Relaxed structures: Si0.28125Ge0.71875/Si0.4375Ge0.5625 on Si0.75Ge0.25(110)

Each layer is strained to the substrate's lattice, and an alloy is one quasirandom cell.

A superlattice of the two layers (Ge82Si46), relaxed in r2SCAN:
128
Lattice="7.7584 0 0 0 10.972 0 0 0 31.6974" pbc="T T T"
Si 7.73 0.03 0.998
Ge 1.93 4.09 1.03
Si 5.831 4.091 0.967
Ge 3.911 5.474 0.978
Ge 7.728 5.514 1.006
Ge 1.9 9.613 0.986
Si 5.856 9.595 0.979
Ge 3.907 10.951 1.001
Ge 5.845 2.741 2.937
Ge 3.868 1.347 3.007
Si 0.01 1.35 2.954
Si 1.915 2.701 2.973
Ge 3.896 6.86 2.969
Si 7.741 6.865 2.977
Ge 1.91 8.23 2.977
Ge 5.849 8.287 2.986
Ge 1.921 4.064 4.937
Ge 7.758 5.517 4.934
Ge 7.732 0.047 4.972
Ge 5.835 4.086 4.958
Ge 3.878 5.479 4.961
Ge 1.954 9.619 4.97
Si 5.808 9.627 4.967
Si 3.906 10.967 4.971
Ge 3.891 1.336 6.944
Si 7.748 1.336 6.993
Ge 1.908 2.715 6.965
Ge 5.852 2.749 6.99
Ge 3.889 6.849 6.966
Ge 7.749 6.847 6.962
Ge 1.936 8.248 6.969
Ge 5.824 8.299 6.959
Si 7.735 0.034 8.954
Ge 1.932 4.071 8.987
Si 5.828 4.094 8.961
Ge 3.906 5.462 8.957
Ge 7.732 5.497 8.991
Ge 1.901 9.615 8.963
Si 5.855 9.621 8.956
Ge 3.903 10.957 8.962
Si 0.012 1.353 10.91
Si 1.914 2.699 10.941
Ge 5.846 2.741 10.922
Ge 3.895 6.858 10.937
Ge 1.911 8.226 10.95
Ge 5.85 8.285 10.942
Ge 3.867 1.349 10.967
Si 7.743 6.863 10.952
Ge 7.736 0.049 12.925
Ge 1.919 4.06 12.9
Ge 5.837 4.088 12.945
Ge 0.005 5.518 12.912
Ge 3.872 5.474 12.926
Ge 1.951 9.614 12.944
Si 5.811 9.628 12.923
Si 3.902 10.967 12.931
Si 0 1.337 14.945
Ge 3.882 1.344 14.903
Ge 3.878 6.849 14.923
Ge 5.825 8.264 14.888
Ge 1.905 2.745 14.952
Ge 5.856 2.741 14.973
Ge 7.757 6.829 14.954
Ge 1.932 8.265 14.964
Si 0.018 0.012 16.883
Si 1.909 4.133 16.904
Si 5.849 4.104 16.939
Ge 3.889 5.45 16.904
Si 7.748 5.475 16.932
Si 1.907 9.622 16.914
Ge 5.853 9.587 16.93
Ge 3.861 10.958 16.91
Ge 1.897 8.236 18.848
Ge 3.899 1.407 18.871
Ge 7.74 1.375 18.852
Ge 1.93 2.811 18.889
Si 5.83 2.774 18.866
Si 7.739 6.83 18.858
Ge 3.896 6.862 18.88
Si 5.855 8.201 18.875
Ge 3.897 0.003 20.852
Ge 7.74 0.032 20.886
Si 1.926 4.134 20.873
Ge 5.832 4.073 20.874
Ge 0.012 5.524 20.865
Ge 3.866 5.496 20.897
Ge 5.832 9.526 20.864
Ge 1.926 9.589 20.864
Ge 3.901 1.398 22.839
Ge 1.899 2.777 22.838
Si 3.901 6.863 22.849
Si 5.827 8.184 22.844
Si 7.735 1.37 22.863
Si 5.855 2.748 22.87
Si 7.736 6.837 22.864
Ge 1.931 8.209 22.867
Si 0.013 0.009 24.776
Si 5.852 4.1 24.794
Si 1.907 4.153 24.793
Ge 3.893 5.463 24.774
Si 7.744 5.492 24.797
Si 1.906 9.619 24.788
Ge 5.854 9.564 24.8
Ge 3.864 10.952 24.801
Ge 7.739 1.373 26.747
Si 5.83 2.775 26.731
Si 7.737 6.834 26.734
Ge 1.898 8.24 26.727
Ge 3.901 1.404 26.76
Ge 1.931 2.814 26.769
Ge 3.898 6.863 26.763
Si 5.855 8.205 26.768
Ge 3.902 0.004 28.741
Ge 5.831 4.072 28.738
Ge 0.007 5.525 28.738
Ge 1.93 9.594 28.742
Ge 7.737 0.032 28.784
Si 1.927 4.137 28.758
Ge 3.872 5.499 28.782
Ge 5.831 9.526 28.757
Ge 3.911 1.392 30.729
Ge 1.903 2.749 30.701
Si 5.853 2.757 30.736
Si 3.911 6.863 30.742
Si 7.73 6.855 30.724
Ge 1.935 8.191 30.722
Si 7.726 1.37 30.761
Si 5.827 8.216 30.762
